Relaxed structures from a DFT study of a free-standing (100) film of 6 cation layers cut from antipolar orthorhombic (Pbca) ZrO2; indexed on a 10.1 × 5.3 × 5.1 Å cell, with 1 × (O replaced by NH) on each face per 27 Å² cell

They can include metastable forms, forms that only their symmetry keeps from distorting, and reference structures, such as a clean host or a free molecule. Many lattices were held, and may come from another functional. Learned potentials proposed many of the starting structures, and made any amorphous part.

A film (2 H, 2 N, 22 O and 12 Zr atoms), relaxed in r2SCAN+rVV10:
38
Lattice="5.0853 0 0 0 5.2627 0 0 0 31.1" pbc="T T F"
H 2.468 1.017 6.985
N 2.502 1.04 8.007
O 5.021 3.732 8.252
Zr 3.757 2.397 9.074
Zr 1.233 5.009 9.214
O 0.021 1.254 10.099
O 2.482 3.588 10.104
O 2.498 0.925 10.555
O 0.052 3.904 10.886
Zr 1.34 2.413 11.645
Zr 3.945 0.083 11.71
O 3.209 2.045 12.62
O 0.586 0.751 12.667
O 0.662 3.311 13.441
O 3.121 4.585 13.367
Zr 3.843 2.789 14.376
Zr 1.285 5.073 14.389
O 5.079 1.254 15.327
O 2.535 1.367 15.337
O 2.561 3.903 15.762
O 0.016 4.016 15.772
Zr 3.811 0.197 16.711
Zr 1.253 2.481 16.723
O 1.975 0.684 17.732
O 4.434 1.958 17.659
O 4.51 4.517 18.432
O 1.887 3.225 18.48
Zr 1.151 5.185 19.388
Zr 3.757 2.855 19.455
O 5.044 1.364 20.213
O 2.598 4.344 20.545
O 2.615 1.682 20.997
O 5.076 4.014 21
Zr 3.864 0.26 21.886
Zr 1.34 2.872 22.027
O 0.076 1.537 22.848
N 2.594 4.23 23.093
H 2.629 4.254 24.115

A film (2 H, 2 N, 22 O and 12 Zr atoms), relaxed in r2SCAN+rVV10:
38
Lattice="5.0853 0 0 0 5.2627 0 0 0 30.7" pbc="T T F"
H 1.696 3.224 6.978
N 2.047 3.386 7.917
O 4.629 4.49 8.013
Zr 3.782 2.964 8.987
Zr 1.203 4.949 9.026
O 5.067 1.439 9.836
O 2.534 1.206 9.878
O 2.595 3.948 10.379
O 0.047 3.953 10.454
Zr 3.825 0.235 11.284
Zr 1.291 2.419 11.279
O 0.649 0.679 12.227
O 3.193 1.979 12.249
O 3.203 4.617 13.041
O 0.67 3.291 13.052
Zr 3.837 2.829 14.006
Zr 1.297 5.084 13.986
O 0 1.262 14.922
O 2.534 1.388 14.95
O 2.556 3.914 15.393
O 0.02 4.02 15.376
Zr 3.815 0.21 16.311
Zr 1.251 2.486 16.338
O 1.979 0.692 17.342
O 4.434 1.968 17.262
O 4.511 4.527 18.034
O 1.885 3.23 18.097
Zr 1.151 5.193 18.996
Zr 3.758 2.868 19.063
O 5.044 1.374 19.819
O 2.602 4.358 20.152
O 2.618 1.695 20.607
O 5.077 4.024 20.606
Zr 3.866 0.272 21.494
Zr 1.341 2.883 21.634
O 0.078 1.549 22.456
N 2.594 4.243 22.701
H 2.626 4.27 23.722

A film (2 H, 2 N, 22 O and 12 Zr atoms), relaxed in r2SCAN+rVV10:
38
Lattice="5.0853 0 0 0 5.2627 0 0 0 31" pbc="T T F"
H 2.363 4.124 6.99
O 4.927 1.703 7.967
N 2.363 4.226 8.009
Zr 1.07 0.444 8.898
Zr 3.741 2.968 9.104
O 4.978 4.447 9.924
O 2.532 1.405 9.979
O 5.009 1.823 10.504
O 2.621 3.977 10.739
Zr 3.872 0.248 11.517
Zr 1.428 2.572 11.626
O 0.667 0.567 12.474
O 3.117 1.869 12.597
O 0.573 3.308 13.275
O 3.19 4.573 13.308
Zr 1.307 5.121 14.245
Zr 3.822 2.839 14.302
O 0.001 1.275 15.196
O 2.527 1.388 15.251
O 0.027 4.025 15.638
O 2.554 3.913 15.679
Zr 3.819 0.21 16.588
Zr 1.248 2.492 16.63
O 4.437 1.969 17.543
O 1.988 0.698 17.634
O 4.519 4.525 18.309
O 1.888 3.234 18.388
Zr 3.76 2.873 19.348
Zr 1.155 5.196 19.279
O 5.041 1.374 20.099
O 2.61 4.371 20.437
O 2.623 1.712 20.899
O 5.083 4.032 20.891
Zr 3.877 0.292 21.776
Zr 1.354 2.907 21.926
O 0.088 1.567 22.739
N 2.604 4.265 22.989
H 2.637 4.295 24.01
